Relaxed point defects in Ba4La2Ta2Cu4O17 (P4/mmm)

Each is one defect in a periodic cell, named by the atoms that it adds and removes. Nearby atoms may have rearranged, and its site needn't be the most stable one. Unless it was free, the lattice is the bulk crystal's, which may come from another functional.

One O vacancy (Ba16Cu16La8O67Ta8), relaxed in r2SCAN:
115
Lattice="11.2508 0 0 0 11.2508 0 0 0 12.0359" pbc="T T T"
Ta 0 0 0
Ta 5.625 0 0
O 1.403 1.403 0
O 4.231 1.399 0
O 7.02 1.399 0
O 9.848 1.403 0
Ta 2.808 2.808 0
Ta 8.443 2.808 0
O 1.399 4.231 0
O 4.228 4.228 0
O 7.023 4.228 0
O 9.851 4.231 0
Ta 0 5.625 0
Ta 5.625 5.625 0
O 1.399 7.02 0
O 4.228 7.023 0
O 7.023 7.023 0
O 9.851 7.02 0
Ta 2.808 8.443 0
Ta 8.443 8.443 0
O 1.403 9.848 0
O 9.848 9.848 0
O 4.231 9.851 0
O 7.02 9.851 0
O 2.795 2.795 1.934
O 8.455 2.795 1.934
O 2.795 8.455 1.934
O 8.455 8.455 1.934
O 0 0 1.961
O 5.625 0 2.011
O 0 5.625 2.011
O 5.625 5.625 2.014
Ba 2.776 0 2.338
Ba 8.475 0 2.338
Ba 0 2.776 2.338
Ba 5.625 2.808 2.33
Ba 2.808 5.625 2.33
Ba 8.443 5.625 2.33
Ba 5.625 8.443 2.33
Ba 0 8.475 2.338
Cu 5.625 0 4.144
Cu 0 5.625 4.144
Cu 2.791 2.791 4.235
Cu 8.46 2.791 4.235
Cu 5.625 5.625 4.157
Cu 2.791 8.46 4.235
Cu 8.46 8.46 4.235
Cu 0 0 4.316
O 4.152 1.476 4.339
O 7.099 1.476 4.339
O 1.476 4.152 4.339
O 9.775 4.152 4.339
O 1.476 7.099 4.339
O 9.775 7.099 4.339
O 4.152 9.775 4.339
O 7.099 9.775 4.339
O 4.132 4.132 4.36
O 7.119 4.132 4.36
O 4.132 7.119 4.36
O 7.119 7.119 4.36
O 1.411 1.411 4.464
O 9.84 1.411 4.464
O 1.411 9.84 4.464
O 9.84 9.84 4.464
La 2.938 0 6.018
O 5.625 0 6.018
La 8.313 0 6.018
La 5.625 2.834 6.018
La 0 2.938 6.018
O 0 5.625 6.018
La 2.834 5.625 6.018
O 5.625 5.625 6.019
La 8.417 5.625 6.018
La 0 8.313 6.018
La 5.625 8.417 6.018
O 1.411 1.411 7.572
O 9.84 1.411 7.572
O 1.411 9.84 7.572
O 9.84 9.84 7.572
Cu 0 0 7.72
O 4.152 1.476 7.697
O 7.099 1.476 7.697
O 4.132 4.132 7.677
O 7.119 4.132 7.677
O 1.476 4.152 7.697
O 9.775 4.152 7.697
O 1.476 7.099 7.697
O 4.132 7.119 7.677
O 7.119 7.119 7.677
O 9.775 7.099 7.697
O 4.152 9.775 7.697
O 7.099 9.775 7.697
Cu 2.791 2.791 7.802
Cu 8.46 2.791 7.802
Cu 2.791 8.46 7.802
Cu 8.46 8.46 7.802
Cu 5.625 0 7.892
Cu 0 5.625 7.892
Cu 5.625 5.625 7.88
Ba 2.776 0 9.699
Ba 8.475 0 9.699
Ba 0 2.776 9.699
Ba 5.625 2.807 9.706
Ba 2.807 5.625 9.706
Ba 8.444 5.625 9.706
Ba 5.625 8.444 9.706
Ba 0 8.475 9.699
O 5.625 0 10.025
O 0 5.625 10.025
O 5.625 5.625 10.021
O 0 0 10.075
O 2.795 2.795 10.102
O 8.456 2.795 10.102
O 2.795 8.456 10.102
O 8.456 8.456 10.102
